Relaxed structures: amorphous SiO2/HfO2 with an oxide layer of 50% Ga and 50% La

Each slab has the added oxide between SiO2 below and HfO2 above. Learned potentials melted, quenched and relaxed it. DFT then relaxed only its middle, for up to 12 steps.

A slab (Ga4Hf24La4O108Si24), relaxed in r2SCAN:
164
Lattice="10.5 0 0 0 10.5 0 0 0 29" pbc="T T F"
O 0.204 5.249 5.242
O 2.096 7.242 5.375
O 9.776 2.42 5.496
O 7.091 1.838 5.642
O 10 7.893 5.597
O 7.37 8.236 5.58
O 4.869 7.239 5.711
O 8.949 10.359 5.705
Si 0.604 6.722 5.862
Si 8.625 1.405 6.128
Si 10.411 3.842 6.078
O 4.255 3.054 6.247
Si 3.409 7.758 6.22
Si 8.78 8.806 6.178
O 3.461 9.398 6.244
Si 6.324 7.329 6.432
Si 5.748 2.313 6.529
O 7.015 5.874 6.622
O 1.421 3.504 6.661
O 9.135 4.276 6.991
O 5.224 0.851 7.051
O 2.651 1.291 7.238
Si 2.862 2.906 7.168
Si 3.783 0.12 7.275
O 6.499 3.457 7.401
Si 7.624 4.631 7.445
O 0.657 6.54 7.479
O 3.221 7.095 7.698
O 8.755 1.414 7.771
O 8.639 8.682 7.827
O 6.136 8.044 7.896
Si 1.826 6.92 8.521
O 3.176 3.6 8.627
O 3.758 9.966 8.736
Si 7.291 8.768 8.786
O 7.843 4.937 9.009
O 7.026 10.352 9.034
Si 8.046 1.102 9.178
O 1.794 8.307 9.395
O 1.742 5.744 9.616
O 7.269 2.368 9.725
Si 2.555 9.694 9.796
O 1.293 0.244 9.902
Si 4.119 3.425 9.977
O 5.586 4.148 10.143
O 9.218 0.824 10.219
O 4.203 1.838 10.21
Si 7.216 3.924 10.153
O 7.178 8.011 10.231
Si 0.011 0.173 10.877
O 3.282 4.197 11.126
Si 2.235 5.417 11.105
O 10.117 9.133 11.183
O 3.362 9.931 11.184
Si 4.175 0.854 11.527
O 8.159 4.024 11.493
O 3.036 6.74 11.651
Si 6.729 7.647 11.755
O 9.591 6.685 11.884
O 5.67 0.574 12.005
O 1.105 4.957 12.14
O 6.697 6.115 12.181
O 0.203 0.959 12.268
O 5.252 8.171 12.289
Si 9.506 8.206 12.337
O 3.239 1.66 12.578
Hf 9.584 4.838 12.649
O 7.873 8.513 12.645
Si 3.964 7.317 12.821
O 10.436 3.133 13.705
La 6.932 0.319 13.787
Si 0.111 1.528 13.772
O 4.49 6.089 13.818
O 10.211 8.575 13.75
O 3.037 8.167 13.877
Hf 6.418 5.078 13.971
O 8.435 5.351 14.179
Ga 3.227 1.195 14.327
O 5.978 3.264 14.39
La 2.195 4.45 14.416
Ga 1.28 7.933 14.509
O 1.408 1.018 14.644
O 9.511 0.755 14.711
O 0.679 6.232 14.689
O 4.826 0.525 14.776
O 3.408 2.73 15.408
La 8.763 7.319 15.6
O 6.879 8.949 15.654
O 6.435 5.896 15.801
O 7.105 1.362 15.926
La 4.423 7.411 15.983
O 1.332 9.037 16
Ga 0.21 0.139 16.062
Hf 5.281 2.243 16.101
O 2.833 5.57 16.352
Ga 6.75 10.328 16.88
O 5.003 0.556 17.338
O 1.298 0.857 17.436
O 9.764 9.791 17.524
O 5.657 3.686 17.621
O 8.169 6.907 17.708
O 0.326 7.014 17.778
O 0.819 3.527 17.878
Hf 6.779 5.452 17.923
O 5.445 6.938 17.901
Hf 1.74 5.575 18.056
O 2.818 7.457 18.226
Hf 1.467 9.063 18.167
Si 1.602 2.123 18.394
O 3.169 2.43 18.562
O 7.055 10.262 18.644
O 3.023 9.937 18.978
O 8.423 4.883 19.072
Hf 4.9 0.002 19.302
O 3.234 5.145 19.346
O 8.751 1.792 19.356
Hf 4.582 3.515 19.405
Hf 9.479 6.934 19.362
Hf 8.928 10.228 19.355
Hf 9.725 3.425 19.458
Hf 4.332 6.972 19.517
O 0.855 1.94 19.834
O 5.761 5.295 19.814
O 0.429 8.746 19.824
O 5.561 1.827 19.945
O 0.446 5.325 19.85
O 8.368 8.435 19.931
O 5.386 8.659 19.943
O 4.548 3.49 21.537
O 9.799 3.489 21.532
O 4.549 6.989 21.533
O 9.798 6.995 21.533
O 4.548 10.49 21.535
O 9.8 10.491 21.534
O 1.827 3.493 21.73
O 7.075 3.486 21.73
O 1.826 6.995 21.726
O 7.076 6.991 21.732
O 1.827 10.494 21.728
O 7.077 10.487 21.734
Hf 0.713 1.743 22.017
Hf 5.961 1.737 22.02
Hf 0.713 5.244 22.014
Hf 5.962 5.239 22.019
Hf 0.71 8.744 22.015
Hf 5.962 8.739 22.02
Hf 3.299 3.492 23.122
Hf 8.55 3.488 23.117
Hf 3.296 6.992 23.117
Hf 8.549 6.992 23.12
Hf 3.296 10.491 23.12
Hf 8.55 10.489 23.122
O 2.151 1.744 23.546
O 4.593 1.739 23.494
O 7.402 1.74 23.547
O 9.844 1.743 23.49
O 2.153 5.244 23.541
O 4.595 5.244 23.493
O 7.404 5.238 23.542
O 9.845 5.244 23.487
O 2.146 8.743 23.544
O 4.587 8.739 23.487
O 9.84 8.744 23.489
O 7.398 8.74 23.552

A slab (Ga4Hf24La4O108Si24), relaxed in r2SCAN:
164
Lattice="10.5 0 0 0 10.5 0 0 0 29" pbc="T T F"
O 7.592 0.254 5.271
O 5.003 0.852 5.261
O 8.409 8.034 5.276
O 2.281 0.068 5.547
O 10.147 10.115 5.497
O 7.334 5.437 5.648
O 4.732 4.597 5.711
O 6.743 2.852 5.816
Si 8.635 9.6 5.798
Si 6.46 1.243 5.931
O 3.147 2.494 6.014
O 2.041 4.934 5.984
Si 3.574 0.929 6.059
O 9.927 5.965 6.081
Si 8.407 6.592 6.106
Si 6.264 4.363 6.266
Si 3.355 4.049 6.399
Si 0.918 10.482 6.445
Si 0.693 5.272 6.852
O 0.814 1.424 7.168
O 8.428 9.501 7.407
O 3.861 0.274 7.535
O 6.341 0.931 7.524
O 0.218 3.897 7.517
O 7.872 6.981 7.598
O 0.94 9.397 7.649
O 5.873 8.886 7.714
O 6.105 4.55 7.898
O 3.555 4.084 8.025
O 1.153 6.205 8.08
Si 7.405 8.448 8.103
Si 5.293 10.36 8.176
Si 0.314 2.493 8.258
O 9.287 2.164 8.651
Si 4.897 4.13 8.938
Si 0.488 9.481 9.213
O 1.289 2.659 9.539
O 5.406 2.745 9.643
Si 1.049 6.594 9.633
O 9.644 10.302 9.636
O 7.425 8.265 9.725
O 5.415 10.452 9.747
O 0.268 8 9.752
O 1.744 10.199 9.929
Si 9.119 1.284 10.02
O 4.536 5.034 10.206
O 2.513 6.72 10.285
O 0.104 5.55 10.43
O 7.615 1.491 10.524
O 5.01 7.442 10.65
Si 6.335 2.402 10.921
Si 3.899 6.294 11.028
Si 6.536 7.808 11.004
Si 1.06 2.48 11.137
O 10.083 1.793 11.245
Si 5.294 10.309 11.341
Si 2.306 10.438 11.406
O 3.784 9.86 11.553
O 2.276 1.558 11.693
O 6.717 3.778 11.679
O 7.21 6.525 11.778
O 5.508 1.353 11.92
O 6.361 9.205 11.89
O 1.054 3.801 12.05
Si 0.087 5.138 11.998
O 9.064 4.637 12.356
Si 7.473 5.034 12.421
O 3.689 6.031 12.594
O 1.425 9.774 12.558
O 0.61 6.212 13.032
O 7.115 5.002 13.986
O 3.909 10.188 14.15
Hf 1.872 10.141 14.41
O 6.912 1.725 14.488
La 2.276 6.005 14.51
La 4.7 2.048 14.608
O 10.377 9.969 14.845
O 2.199 1.505 15.074
La 8.92 3.362 15.08
O 6.832 9.206 15.083
Ga 7.704 0.259 15.217
O 0.686 4.165 15.199
O 1.568 8.28 15.443
Ga 5.019 9.472 15.399
La 7.036 6.69 15.695
O 3.505 4.077 15.826
Si 0.047 8.786 15.917
Ga 1.88 3.081 15.961
O 4.513 7.869 16.039
O 8.99 1.12 16.098
O 9.283 7.799 16.062
O 4.904 0.493 16.468
O 8.271 4.776 16.549
O 0.177 9.317 17.494
O 2.31 2.599 17.749
O 5.03 6.033 17.773
O 2.432 6.158 17.784
O 7.543 2.507 17.889
O 4.885 2.759 17.898
O 10.109 2.919 17.891
O 7.492 6.815 17.859
Hf 3.755 7.732 17.942
O 2.891 9.664 17.892
O 7.961 9.755 17.966
Hf 3.818 1.03 18.119
Hf 8.972 1.147 18.113
Hf 3.824 4.454 18.094
O 10.083 6.141 18.125
Ga 9.114 4.519 18.246
Hf 9.148 7.944 18.261
O 5.334 8.176 19.161
O 0.118 0.833 19.348
Hf 1.364 9.652 19.348
O 5.334 0.764 19.393
Hf 1.066 2.727 19.428
Hf 6.363 2.717 19.391
Hf 1.131 6.157 19.443
Hf 6.396 6.212 19.397
Hf 6.651 9.704 19.49
O 5.277 4.478 19.661
O 7.815 4.571 19.665
O 0.117 8.044 19.703
O 2.61 0.965 19.842
O 0.089 4.426 19.838
O 2.602 4.392 19.762
O 2.64 7.887 19.803
O 7.85 0.981 19.926
O 7.855 7.982 19.958
O 1.481 2.707 21.515
O 6.73 2.71 21.526
O 1.479 6.211 21.519
O 6.726 6.213 21.532
O 1.477 9.702 21.515
O 6.724 9.706 21.528
O 4.01 2.706 21.716
O 9.257 2.708 21.72
O 4.009 6.206 21.713
O 9.255 6.208 21.72
O 4.006 9.704 21.721
O 9.253 9.703 21.724
Hf 2.897 0.955 21.998
Hf 8.145 0.956 22.01
Hf 2.895 4.455 21.998
Hf 8.143 4.457 22.012
Hf 2.892 7.954 22.001
Hf 8.139 7.956 22.014
Hf 0.235 2.704 23.103
Hf 5.48 2.705 23.11
Hf 0.229 6.205 23.106
Hf 5.474 6.205 23.113
Hf 0.233 9.702 23.105
Hf 5.478 9.704 23.113
O 1.528 0.952 23.469
O 4.333 0.956 23.532
O 6.775 0.957 23.481
O 9.588 0.956 23.532
O 1.528 4.451 23.472
O 4.331 4.458 23.529
O 6.774 4.453 23.487
O 9.587 4.458 23.534
O 1.528 7.957 23.479
O 4.331 7.952 23.532
O 6.774 7.96 23.492
O 9.586 7.953 23.536

A slab (Ga4Hf24La4O108Si24), relaxed in r2SCAN:
164
Lattice="10.5 0 0 0 10.5 0 0 0 29" pbc="T T F"
O 1.678 7.81 5.135
O 2.26 10.498 5.368
O 1.025 2.388 5.578
O 1.518 5.007 5.633
O 9.948 6.637 5.6
O 4.038 8.484 5.787
O 7.526 5.428 5.906
Si 1.042 6.544 5.917
Si 2.509 8.99 5.893
Si 2.102 1.363 6.243
O 3.497 2.172 6.233
O 5.747 3.474 6.308
O 9.637 4.157 6.326
O 5.216 6.1 6.268
O 5.687 0.768 6.393
Si 0.705 3.779 6.353
Si 9.001 5.64 6.455
Si 4.978 2.168 6.847
Si 6.244 4.941 6.754
Si 4.938 7.596 6.796
O 6.199 8.6 7.068
O 2.074 9.091 7.446
O 1.365 6.654 7.516
Si 6.011 10.142 7.534
O 1.629 1.094 7.792
O 8.922 6.267 7.946
O 0.963 3.523 7.955
O 7.383 0.137 8.202
O 4.189 7.248 8.164
O 9.574 1.588 8.251
O 6.573 4.87 8.361
Si 1.471 7.997 8.441
O 4.911 2.234 8.491
Si 0.591 2.062 8.595
O 4.709 10.22 8.56
O 10.448 8.305 8.868
Si 8.236 1.189 9.07
O 7.504 2.603 9.233
Si 9.442 7.075 9.228
Si 4.531 1.009 9.511
Si 6.936 4.015 9.696
Si 3.71 6.976 9.651
O 3.598 5.382 9.814
O 2.295 7.741 9.789
O 8.182 7.658 10.104
O 0.852 2.149 10.184
O 10.222 5.989 10.17
O 3.114 0.975 10.259
O 8.636 0.636 10.56
O 5.598 3.783 10.555
O 5.63 0.971 10.682
O 8.004 4.746 10.691
O 4.671 7.539 10.802
Si 4.191 4.428 10.976
Si 2.188 2.003 11.113
O 3.036 3.374 11.248
Si 9.374 5.31 11.377
Si 8.015 7.74 11.721
Si 8.525 0.302 12.154
Si 5.056 6.883 12.232
Si 5.521 0.745 12.274
O 4.579 5.339 12.263
O 6.634 7.203 12.332
O 8.438 9.176 12.269
O 10.112 4.342 12.374
O 9.06 6.638 12.363
O 1.779 1.59 12.595
O 4.954 9.766 12.562
O 7.09 0.857 12.737
O 9.543 0.93 13.212
O 4.817 1.822 13.216
O 4.314 7.471 13.524
La 0.273 2.823 13.843
Si 4.476 9.028 13.954
O 3.157 9.61 14.558
O 7.056 4.345 14.744
La 2.995 1.344 14.845
O 2.228 3.773 14.797
La 6.599 2.197 14.886
La 9.816 6.839 14.871
O 5.804 9.122 14.921
O 9.091 8.957 15.186
Ga 9.795 0.044 15.736
O 0.741 1.115 15.77
Ga 2.746 5.171 15.823
O 1.256 6.372 15.836
Ga 6.32 5.498 15.881
O 7.7 6.863 15.907
O 8.077 0.705 15.999
O 4.865 1.301 16.033
Hf 7.197 8.958 16.176
O 4.526 5.824 16.258
O 2.409 4.915 17.635
O 6.755 5 17.641
O 9.818 7.669 17.628
O 2.854 2.364 17.664
O 6.279 7.65 17.726
O 6.565 10.175 17.725
O 9.888 10.338 17.689
O 6.431 2.326 17.784
O 9.838 2.378 17.792
O 9.805 5.178 17.755
O 2.849 10.398 17.79
O 2.901 7.498 17.875
Hf 4.563 1.254 18.026
Hf 1.075 6.495 18.033
Hf 1.131 1.253 18.051
Hf 8.176 6.451 18.143
Ga 4.552 6.646 18.133
Hf 8.138 1.267 18.154
Hf 2.846 3.832 19.248
Hf 6.372 3.829 19.259
Hf 9.879 3.836 19.289
Hf 2.863 9.041 19.273
Hf 9.872 9.078 19.289
Hf 6.304 9.021 19.383
O 1.134 2.716 19.51
O 4.602 2.746 19.469
O 4.616 5.274 19.475
O 1.07 7.992 19.487
O 8.113 7.975 19.514
O 8.119 2.757 19.595
O 4.612 7.97 19.61
O 1.055 0.022 19.707
O 1.095 5.277 19.745
O 4.705 10.498 19.69
O 8.171 0.019 19.752
O 8.112 5.27 19.785
O 2.869 4.138 21.408
O 6.371 4.138 21.41
O 9.871 4.139 21.411
O 2.871 9.388 21.397
O 6.368 9.39 21.398
O 9.871 9.393 21.396
O 2.87 1.414 21.592
O 6.37 1.414 21.595
O 9.87 1.419 21.593
O 2.871 6.662 21.603
O 6.371 6.662 21.601
O 9.871 6.665 21.591
Hf 1.119 0.299 21.879
Hf 4.619 0.298 21.878
Hf 8.12 0.301 21.878
Hf 1.119 5.547 21.892
Hf 4.62 5.548 21.893
Hf 8.121 5.547 21.893
Hf 2.87 2.88 22.988
Hf 6.37 2.88 22.99
Hf 9.871 2.881 22.991
Hf 2.871 8.136 22.984
Hf 6.371 8.137 22.984
Hf 9.871 8.135 22.978
O 1.119 9.426 23.35
O 8.117 9.426 23.347
O 1.12 1.731 23.41
O 4.619 1.731 23.408
O 8.12 1.731 23.412
O 1.121 4.173 23.364
O 4.619 4.173 23.362
O 8.119 4.173 23.366
O 1.116 6.986 23.413
O 4.621 6.987 23.416
O 8.124 6.987 23.413
O 4.618 9.427 23.351

A slab (Ga4Hf24La4O108Si24), relaxed in r2SCAN:
164
Lattice="10.5 0 0 0 10.5 0 0 0 29" pbc="T T F"
O 0.426 2.668 5.111
O 3.056 2.138 5.233
O 5.72 2.302 5.176
O 8.345 2.953 5.264
O 6.562 4.777 5.742
Si 6.883 3.196 5.871
Si 4.426 1.811 6.024
Si 9.728 3.36 5.972
Si 1.737 2.535 6.067
O 10.031 4.957 6.097
O 4.343 6.039 6.066
O 3.531 8.483 6.144
O 1.696 6.511 6.245
O 4.562 0.267 6.4
Si 3.181 6.99 6.646
O 1.871 3.975 6.835
Si 5.746 5.693 6.791
Si 0.891 5.282 6.937
O 1.403 1.349 7.143
O 6.633 6.939 7.279
Si 4.098 9.515 7.267
O 4.299 2.592 7.447
O 6.863 2.815 7.466
O 9.836 2.84 7.526
O 9.449 0.381 8.001
Si 0.095 1.511 8.099
O 5.412 4.876 8.152
O 5.341 8.984 8.156
Si 5.512 3.273 8.266
O 3.284 7.019 8.281
O 7.892 8.933 8.328
O 2.936 9.624 8.419
O 0.522 5.616 8.475
Si 6.588 8.017 8.483
Si 8.516 10.199 9.092
Si 2.761 8.231 9.316
O 0.686 1.472 9.609
O 7.496 0.797 9.679
O 1.216 8.37 9.74
O 5.57 2.725 9.766
O 6.339 7.46 9.941
Si 10.369 5.564 9.961
O 9.596 6.985 10.079
O 9.421 9.643 10.287
O 9.43 4.355 10.412
Si 6.47 1.621 10.588
O 2.254 3.267 10.635
Si 10.335 8.35 10.558
O 3.506 7.904 10.746
Si 1.572 1.801 10.912
O 1.157 5.659 10.989
O 6.794 5.169 11.059
O 5.417 0.537 11.16
Si 6.698 6.766 11.326
O 2.758 0.758 11.355
Si 2.174 4.567 11.581
O 3.642 5.323 11.642
O 7.104 2.581 11.743
Ga 8.354 4.028 11.875
O 7.907 7.512 12.021
Si 4.194 0.956 12.139
Si 3.78 6.987 12.057
O 0.548 1.938 12.162
O 10.439 8.397 12.173
O 5.408 6.936 12.361
O 4.312 2.526 12.51
Hf 5.535 4.128 12.504
Si 9.054 8.09 13.017
O 1.721 4.102 13.088
O 9.569 3.779 13.312
Si 0.463 2.991 13.403
O 7.305 4.639 13.429
O 4.441 0.077 13.485
O 3.087 7.267 13.461
O 8.452 9.325 13.819
O 9.53 6.785 13.871
O 4.662 4.626 14.128
O 0.899 2.366 14.792
Si 4.975 0.38 15.024
O 5.38 1.99 15.014
Hf 8.371 5.492 14.953
La 3.086 3.123 15.223
La 4.897 6.632 15.193
La 1.052 7.085 15.324
O 7.224 7.168 15.298
Ga 8.021 8.834 15.564
O 6.228 10.023 15.625
O 3.627 0.303 15.902
O 9.963 8.608 15.904
O 6.745 4.675 16.038
O 10.086 5.295 15.959
O 2.982 5.388 15.979
Ga 6.286 2.902 16.305
O 7.322 1.721 17.239
La 10.47 10.455 17.171
O 1.808 8.961 17.393
O 4.812 3.533 17.461
O 8.061 9.332 17.524
O 1.355 3.884 17.732
O 4.913 6.224 17.69
O 1.343 6.432 17.689
O 8.374 6.522 17.674
O 4.852 8.969 17.668
Ga 3.229 10.21 17.719
O 8.415 4.031 17.877
Hf 3.023 5.198 17.997
Hf 10.108 5.252 18.045
Hf 6.372 10.436 18.027
O 1.931 1.088 18.124
Hf 6.772 5.339 18.097
O 4.561 0.89 18.379
O 9.937 1.52 18.864
Hf 8.297 2.548 19.19
Hf 1.211 2.556 19.205
Hf 4.831 7.761 19.238
Hf 1.393 7.916 19.173
Hf 8.433 7.962 19.156
Hf 4.975 2.561 19.277
O 3.1 6.613 19.459
O 10.11 6.719 19.463
O 6.661 6.765 19.504
O 10.179 9.218 19.475
O 6.69 1.375 19.597
O 3.159 3.677 19.6
O 6.528 3.98 19.634
O 10.136 3.937 19.72
O 3.111 9.189 19.673
O 6.609 9.231 19.667
O 1.367 2.798 21.33
O 4.869 2.798 21.327
O 8.377 2.795 21.33
O 1.367 8.049 21.319
O 4.868 8.05 21.32
O 8.372 8.045 21.322
O 1.367 0.076 21.514
O 4.871 0.076 21.516
O 8.37 0.073 21.511
O 1.365 5.323 21.522
O 4.866 5.322 21.523
O 8.369 5.322 21.522
Hf 3.115 4.208 21.812
Hf 6.617 4.21 21.814
Hf 10.117 4.205 21.817
Hf 3.117 9.461 21.8
Hf 6.619 9.459 21.803
Hf 10.118 9.455 21.8
Hf 1.367 1.541 22.909
Hf 4.87 1.544 22.909
Hf 8.37 1.538 22.909
Hf 1.366 6.797 22.906
Hf 4.865 6.798 22.906
Hf 8.368 6.795 22.908
O 3.117 0.394 23.328
O 6.622 0.394 23.332
O 10.116 0.389 23.33
O 3.119 2.835 23.284
O 6.617 2.836 23.283
O 10.118 2.833 23.292
O 3.115 5.648 23.336
O 6.617 5.65 23.336
O 10.115 5.646 23.339
O 3.114 8.089 23.272
O 6.614 8.09 23.278
O 10.117 8.088 23.278

A slab (Ga4Hf24La4O108Si24), relaxed in r2SCAN:
164
Lattice="10.5 0 0 0 10.5 0 0 0 29" pbc="T T F"
O 8.34 2.939 5.194
O 9.342 5.638 5.434
O 2.795 9.296 5.625
O 4.373 0.968 5.782
O 0.444 3.66 5.793
O 0.24 7.899 5.758
Si 9.357 4.074 5.88
O 2.63 5.498 5.899
O 7.881 7.636 6.155
O 5.598 9.187 6.205
O 5.832 3.13 6.323
Si 9.432 7.019 6.301
Si 4.148 9.952 6.33
O 2.979 3.093 6.399
Si 1.805 4.212 6.524
O 5.072 6.774 6.492
Si 1.552 8.604 6.497
Si 4.413 2.364 6.631
Si 7.42 2.819 6.603
Si 6.339 7.835 6.769
Si 3.541 6.37 6.947
O 8.438 3.956 7.279
O 2.469 7.542 7.362
O 0.802 9.751 7.361
O 7.462 1.465 7.536
O 9.897 6.681 7.842
O 3.784 10.035 7.922
O 1.189 4.68 7.981
O 4.423 2.023 8.219
O 3.766 5.393 8.222
O 6.7 7.83 8.347
Si 0.62 0.262 8.6
O 9.77 1.144 8.587
O 1.883 1.278 8.601
Si 3.447 0.871 8.784
Si 0.252 5.694 8.842
Si 8.202 1.289 8.991
O 5.729 4.434 9.691
Si 4.416 5.407 9.7
O 9.55 5.033 9.753
Si 7.299 7.882 9.844
O 7.418 2.393 9.89
O 8.893 8.275 9.905
O 4.635 6.949 10.006
O 0.407 9.917 9.98
O 8.181 0.107 10.091
O 1.281 6.056 10.068
O 3.861 0.459 10.278
O 7.376 6.395 10.42
Si 9.44 9.611 10.613
Si 6.611 3.55 10.698
O 3.44 4.773 10.825
O 6.439 8.864 10.847
Si 8.619 5.529 11
O 1.327 3.408 11.193
Si 1.872 4.985 11.19
Ga 5.02 7.834 11.495
O 7.792 4.234 11.564
O 5.633 2.877 11.817
Si 3.445 10.462 11.755
O 3.379 8.791 11.925
O 1.985 0.684 11.999
O 9.36 6.272 12.187
O 9.338 9.847 12.191
Si 1.691 2.332 12.371
La 7.112 0.333 12.517
O 4.67 0.319 12.716
O 1.665 5.595 12.663
O 3.168 2.672 12.922
O 5.747 7.038 12.899
Si 4.692 3.064 13.159
Ga 0.213 6.497 13.331
O 0.548 2.183 13.453
O 0.938 8.166 13.53
Ga 2.716 8.228 13.697
O 4.59 4.521 13.844
La 0.434 10.484 14.068
O 5.48 2.089 14.201
O 6.274 9.411 14.16
O 3.698 6.926 14.512
O 2.886 9.887 14.536
O 8.199 0.937 14.649
Hf 5.829 7.449 14.763
Hf 4.77 0.039 14.928
Si 3.775 5.337 15.043
O 10.058 6.235 15.079
O 7.474 6.533 15.319
O 2.385 4.845 15.595
O 9.054 8.654 15.563
La 7.107 2.837 15.784
Si 8.877 7.076 15.879
Ga 8.716 10.355 16.043
O 5.025 5.496 16.116
O 4.926 8.791 16.087
O 10.492 0.528 16.344
O 5.564 1.103 16.467
La 0.482 4.911 16.934
O 9.023 6.642 17.458
O 8.982 3.222 17.585
O 8.323 0.454 17.687
O 1.197 2.932 17.681
O 6.305 3.398 17.779
O 3.526 10.372 17.933
Hf 10.213 1.623 18.03
O 3.565 6.801 17.962
O 3.861 3.322 18.079
Hf 4.732 8.552 18.065
Hf 5.004 5.156 18.249
O 6.211 7.17 18.287
Hf 5.005 1.524 18.376
O 5.933 9.986 18.786
O 1.358 5.14 19.095
O 1.281 8.503 19.182
Hf 7.944 6.709 19.305
Hf 2.355 3.257 19.365
Hf 7.747 3.414 19.362
O 1.133 1.273 19.458
Hf 2.331 6.842 19.529
Hf 2.322 10.177 19.51
Hf 7.671 10.46 19.516
O 6.56 5.095 19.55
O 6.509 1.748 19.69
O 8.56 8.598 19.83
O 9.042 1.629 19.856
O 3.773 5.09 19.939
O 9.024 5.053 19.892
O 3.657 1.556 19.959
O 3.766 8.548 19.959
O 2.556 3.328 21.576
O 7.808 3.328 21.566
O 2.558 6.827 21.577
O 7.809 6.828 21.566
O 2.556 10.33 21.576
O 7.807 10.329 21.566
O 5.082 3.324 21.771
O 10.335 3.325 21.766
O 5.083 6.823 21.769
O 10.336 6.825 21.764
O 5.082 10.324 21.771
O 10.334 10.323 21.767
Hf 3.969 1.574 22.063
Hf 9.222 1.574 22.051
Hf 3.969 5.073 22.062
Hf 9.221 5.074 22.05
Hf 3.971 8.573 22.061
Hf 9.222 8.574 22.05
Hf 1.304 3.323 23.159
Hf 6.559 3.323 23.153
Hf 1.304 6.823 23.158
Hf 6.558 6.823 23.152
Hf 1.304 10.323 23.159
Hf 6.558 10.322 23.153
O 2.599 1.577 23.535
O 7.851 1.576 23.523
O 2.599 5.074 23.534
O 7.851 5.076 23.521
O 2.599 8.576 23.532
O 7.851 8.575 23.52
O 0.158 1.574 23.579
O 5.412 1.573 23.584
O 0.157 5.075 23.58
O 5.411 5.074 23.584
O 0.157 8.572 23.581
O 5.411 8.573 23.584

A slab (Ga4Hf24La4O108Si24), relaxed in r2SCAN:
164
Lattice="10.5 0 0 0 10.5 0 0 0 29" pbc="T T F"
O 6.88 1.986 5.266
O 9.453 3.037 5.256
O 0.9 5.006 5.36
O 8.8 5.603 5.481
O 7.811 8.13 5.502
O 8.746 0.333 5.639
O 3.539 5.602 5.658
Si 8.409 1.913 5.842
O 6.226 5.941 5.76
O 4.389 0.881 5.919
Si 9.922 4.499 5.876
O 1.839 7.519 5.87
O 4.967 3.49 5.965
Si 2.026 5.938 6.123
Si 7.684 6.596 6.103
Si 5.539 1.998 6.189
O 10.185 8.838 6.189
Si 8.664 9.329 6.25
O 2.057 10.131 6.171
Si 4.941 5.082 6.276
Si 1.22 8.806 6.613
Si 3.386 0.126 6.96
O 8.416 2.32 7.413
O 10.035 4.465 7.505
O 3.985 9.291 7.646
O 5.978 1.661 7.735
O 1.813 5.718 7.724
O 7.998 6.759 7.717
O 8.048 9.364 7.77
O 4.933 5.23 7.88
O 3.024 1.074 8.204
O 1.264 8.725 8.235
O 1.68 3.224 8.302
Si 0.859 4.606 8.419
O 5.887 7.891 8.429
Si 7.259 2.281 8.529
Si 7.469 8.053 8.569
Si 4.512 8.521 8.947
O 6.825 3.767 9.005
Si 2.809 2.379 9.115
Si 5.314 4.317 9.126
O 4.239 3.152 9.203
O 3.672 7.286 9.636
Si 0.931 8.767 9.839
O 7.791 1.557 9.873
O 0.465 4.946 9.923
O 9.887 9.245 10.026
O 7.562 8.26 10.145
O 4.808 9.487 10.204
O 5.258 5.238 10.453
O 2.401 2.188 10.627
O 1.026 7.345 10.631
Si 4.121 6.313 10.849
O 1.719 9.847 10.754
Si 8.696 8.973 11.042
Si 1.153 5.811 11.1
O 2.776 5.459 11.224
Si 7.545 1.375 11.457
O 8.077 10.319 11.73
O 5.964 1.314 11.869
O 8.819 7.799 12.122
O 4.77 6.989 12.199
La 5.435 9.462 12.28
Si 1.475 10.314 12.317
O 0.607 5.196 12.464
O 8.008 2.502 12.555
La 2.624 3.082 12.622
O 1.092 1.297 12.732
O 0.39 9.244 12.973
O 3.007 10.057 12.95
O 7.441 5.789 13.369
Ga 5.561 5.849 13.502
Si 8.178 7.228 13.489
O 5.01 4.08 13.587
Hf 6.205 2.31 13.761
La 9.723 4.099 13.927
O 4.282 1.556 14.075
O 7.106 8.301 14.052
O 9.58 7.075 14.326
Si 3.51 0.144 14.426
Si 10.458 8.528 14.383
O 6.812 0.57 14.475
O 1.449 3.414 14.683
O 4.545 9.465 14.822
O 4.919 6.403 15.149
O 1.318 8.145 15.11
O 9.716 2.055 15.23
O 9.427 9.415 15.27
O 2.301 0.481 15.382
O 6.808 3.153 15.574
Hf 7.484 9.694 15.646
Hf 1.129 1.985 16.016
Ga 4.752 8.035 16.032
La 4.654 4.273 16.27
O 9.309 4.606 16.279
Hf 8.464 2.61 16.678
Ga 1.558 8.679 16.791
O 6.272 8.625 16.896
O 3.28 8.135 17.14
O 7.851 0.586 17.209
O 2.631 3.011 17.161
O 1.048 10.304 17.447
O 10.453 2.462 17.655
Hf 9.697 5.985 17.686
O 1.014 7.058 17.782
O 4.659 6.025 17.925
O 7.915 6.67 17.992
O 4.974 3.308 18.424
O 8.117 3.211 18.58
Hf 2.903 6.805 18.783
Hf 3.095 2.913 19.032
Hf 6.244 6.856 19.032
O 9.448 9.147 18.961
O 3.82 0.923 19.082
Hf 7.875 10.359 19.123
O 10.12 4.944 19.221
Hf 0.478 10.274 19.317
Hf 9.994 2.993 19.504
Ga 6.463 3.251 19.47
O 4.426 7.939 19.492
O 2.563 4.91 19.581
O 9.384 1.061 19.748
O 2.074 8.87 19.847
O 1.449 1.775 19.859
O 6.675 5.072 19.931
O 6.829 8.73 19.865
O 6.728 1.434 19.953
Hf 4.07 9.814 19.993
O 0.299 3.273 21.522
O 5.55 3.278 21.53
O 0.298 6.776 21.522
O 5.55 6.778 21.529
O 0.3 10.278 21.526
O 5.551 10.28 21.53
O 2.83 3.279 21.717
O 8.079 3.28 21.724
O 2.829 6.777 21.722
O 8.079 6.781 21.729
O 2.831 10.276 21.721
O 8.081 10.282 21.724
Hf 1.715 1.527 22.003
Hf 6.965 1.53 22.013
Hf 1.717 5.026 22.004
Hf 6.967 5.03 22.014
Hf 1.717 8.527 22.006
Hf 6.968 8.531 22.012
Hf 4.301 3.277 23.113
Hf 9.555 3.277 23.111
Hf 4.303 6.776 23.114
Hf 9.557 6.778 23.113
Hf 4.303 10.277 23.113
Hf 9.554 10.28 23.113
O 0.353 1.528 23.482
O 3.158 1.53 23.529
O 5.601 1.527 23.49
O 8.409 1.531 23.538
O 0.353 5.026 23.479
O 3.158 5.027 23.534
O 5.601 5.029 23.488
O 8.412 5.028 23.54
O 0.353 8.523 23.482
O 3.159 8.528 23.535
O 5.601 8.527 23.485
O 8.411 8.534 23.539
